Relaxed structures: Fm-3m BaTe(100) on P2/c ScNbO4(110)

3 cells of BaTe(100) on 2 of ScNbO4(110), with [011] along [001]; the film is strained by +2.7% and −0.2% in the plane and −0.1% along its normal. The learned potential PET-MAD placed the film on the substrate, for up to three pairs of terminations. DFT then relaxed up to 6 Å on each side of the interface, with the rest of the substrate held and the rest of the film rigid, and the same atoms of each slab alone.

The interface (18 Ba, 20 Nb, 80 O, 20 Sc and 18 Te atoms), relaxed in r2SCAN+rVV10:
156
Lattice="5.0889 0 0 -0.1925 14.8834 0 0 0 51.2" pbc="T T F"
O 3.832 0.839 6.796
O 3.736 8.281 6.796
O 4.315 4.289 6.852
O 4.219 11.731 6.852
Sc 4.082 6.288 7.433
Sc 3.986 13.73 7.433
Nb 3.822 2.581 7.528
Nb 3.726 10.023 7.528
O 2.097 2.981 7.921
O 2.001 10.422 7.921
O 0.758 6.882 8.03
O 0.661 14.324 8.03
O 4.709 2.303 9.169
O 3.103 5.982 9.163
O 4.613 9.745 9.169
O 3.006 13.424 9.163
Nb 1.427 6.907 9.744
Nb 1.331 14.349 9.744
Sc 1.402 3.164 9.795
Sc 1.306 10.605 9.795
O 2.261 1.176 9.995
O 0.499 4.988 10.03
O 2.165 8.617 9.995
O 0.403 12.43 10.03
O 4.894 7.287 10.82
O 4.798 14.729 10.82
O 3.152 3.673 10.869
O 3.056 11.114 10.869
Sc 3.98 1.618 11.088
Nb 3.972 5.343 11.097
Sc 3.884 9.06 11.088
Nb 3.876 12.784 11.097
O 2.365 6.351 11.603
O 2.268 13.793 11.603
O 0.609 2.643 11.723
O 0.513 10.085 11.723
O 4.734 5.283 12.809
O 4.638 12.725 12.809
O 3.023 1.581 12.904
O 2.926 9.023 12.904
Nb 1.417 2.604 13.418
Sc 1.369 6.321 13.422
Nb 1.32 10.046 13.418
Sc 1.272 13.763 13.422
O 2.19 4.303 13.641
O 2.094 11.745 13.641
O 0.478 0.673 13.675
O 0.382 8.115 13.675
O 4.899 2.946 14.511
O 3.091 6.758 14.545
O 4.803 10.388 14.511
O 2.995 14.199 14.545
Nb 3.961 1.015 14.768
Sc 3.913 4.74 14.765
Nb 3.865 8.456 14.768
Sc 3.817 12.181 14.765
O 2.355 2.038 15.283
O 2.259 9.48 15.283
O 0.547 5.778 15.377
O 0.451 13.219 15.377
O 4.734 0.959 16.481
O 4.638 8.401 16.481
O 2.926 4.699 16.575
O 2.83 12.14 16.575
Sc 1.369 1.997 17.093
Nb 1.32 5.722 17.09
Sc 1.272 9.439 17.093
Nb 1.224 13.164 17.09
O 0.382 3.791 17.347
O 2.094 7.421 17.313
O 0.286 11.232 17.347
O 1.998 14.863 17.313
O 3.091 2.433 18.217
O 4.803 6.064 18.183
O 2.995 9.875 18.217
O 4.707 13.505 18.183
Sc 3.913 0.416 18.436
Nb 3.865 4.132 18.44
Sc 3.817 7.857 18.436
Nb 3.769 11.574 18.44
O 0.547 1.454 19.049
O 2.259 5.156 18.954
O 0.451 8.895 19.049
O 2.162 12.597 18.954
O 2.891 0.322 20.22
O 4.6 4.066 20.153
O 4.552 11.489 20.162
O 2.856 7.878 20.265
Nb 1.327 1.388 20.743
Sc 1.215 5.135 20.726
Nb 1.249 8.85 20.756
Sc 1.191 12.564 20.771
O 0.26 6.967 20.971
O 2.023 10.543 21.028
O 2.044 3.108 21.075
O 0.21 14.335 21.051
O 4.725 1.691 21.688
O 2.895 5.554 21.873
O 2.885 12.985 21.907
Nb 3.765 7.171 22.135
O 4.842 9.201 22.08
Sc 3.771 11.004 22.146
Nb 3.687 14.685 22.135
Sc 3.826 3.491 22.163
O 2.289 0.889 22.624
O 0.3 4.794 22.59
O 2.183 8.252 22.65
O 0.339 12.091 22.716
O 4.453 7.204 23.846
O 4.362 14.659 23.865
O 2.982 3.828 24.019
O 2.8 11.007 23.985
O 0.234 2.455 24.057
Nb 1.138 4.04 24.12
Sc 0.791 8.571 24.084
Sc 1.209 0.675 24.303
Nb 1.278 11.921 24.362
O 1.77 13.724 24.717
O 0.23 10.317 24.771
O 0.799 4.881 25.659
Ba 3.527 4.855 26.688
Ba 3.672 14.4 26.841
Te 1.331 7.657 26.88
Te 1.472 1.806 27.017
Ba 3.831 9.867 26.953
Te 1.197 12.113 27.302
Te 3.824 4.735 30.306
Ba 1.327 2.208 30.42
Ba 1.251 7.238 30.389
Te 3.721 14.617 30.446
Te 3.778 9.693 30.482
Ba 1.201 12.168 30.603
Te 1.328 2.239 33.947
Ba 3.84 4.719 33.947
Te 1.263 7.2 33.947
Ba 3.776 9.681 33.947
Te 1.199 12.161 33.947
Ba 3.711 14.642 33.947
Ba 1.328 2.239 37.455
Te 3.84 4.719 37.455
Ba 1.263 7.2 37.455
Te 3.776 9.681 37.455
Ba 1.199 12.161 37.455
Te 3.711 14.642 37.455
Te 1.33 2.245 40.946
Te 1.266 7.207 40.946
Te 1.202 12.168 40.946
Ba 3.847 4.725 40.968
Ba 3.782 9.686 40.968
Ba 3.718 14.647 40.968
Ba 1.334 2.241 44.356
Te 3.845 4.723 44.434
Ba 1.27 7.202 44.356
Te 3.781 9.684 44.434
Ba 1.206 12.163 44.356
Te 3.717 14.646 44.434

The strained slab of Fm-3m BaTe(100) alone (18 Ba and 18 Te atoms), relaxed in r2SCAN+rVV10:
36
Lattice="5.0889 0 0 -0.1925 14.8834 0 0 0 30.72" pbc="T T F"
Te 1.333 2.242 6.628
Te 1.269 7.203 6.628
Te 1.205 12.164 6.628
Ba 3.847 4.72 6.706
Ba 3.783 9.681 6.706
Ba 3.719 14.642 6.706
Ba 1.331 2.24 10.093
Te 3.842 4.723 10.115
Ba 1.267 7.201 10.093
Te 3.778 9.684 10.115
Ba 1.203 12.162 10.093
Te 3.714 14.645 10.115
Te 1.329 2.237 13.605
Ba 3.841 4.718 13.605
Te 1.265 7.198 13.605
Ba 3.777 9.679 13.605
Te 1.2 12.159 13.605
Ba 3.713 14.64 13.605
Ba 1.329 2.237 17.113
Te 3.841 4.718 17.113
Ba 1.265 7.198 17.113
Te 3.777 9.679 17.113
Ba 1.2 12.159 17.113
Te 3.713 14.64 17.113
Te 1.332 2.244 20.604
Ba 3.848 4.723 20.626
Te 1.267 7.205 20.604
Ba 3.784 9.684 20.626
Te 1.203 12.166 20.604
Ba 3.72 14.645 20.626
Ba 1.335 2.239 24.014
Ba 1.271 7.2 24.014
Ba 1.207 12.161 24.014
Te 3.846 4.721 24.092
Te 3.782 9.683 24.092
Te 3.718 14.644 24.092
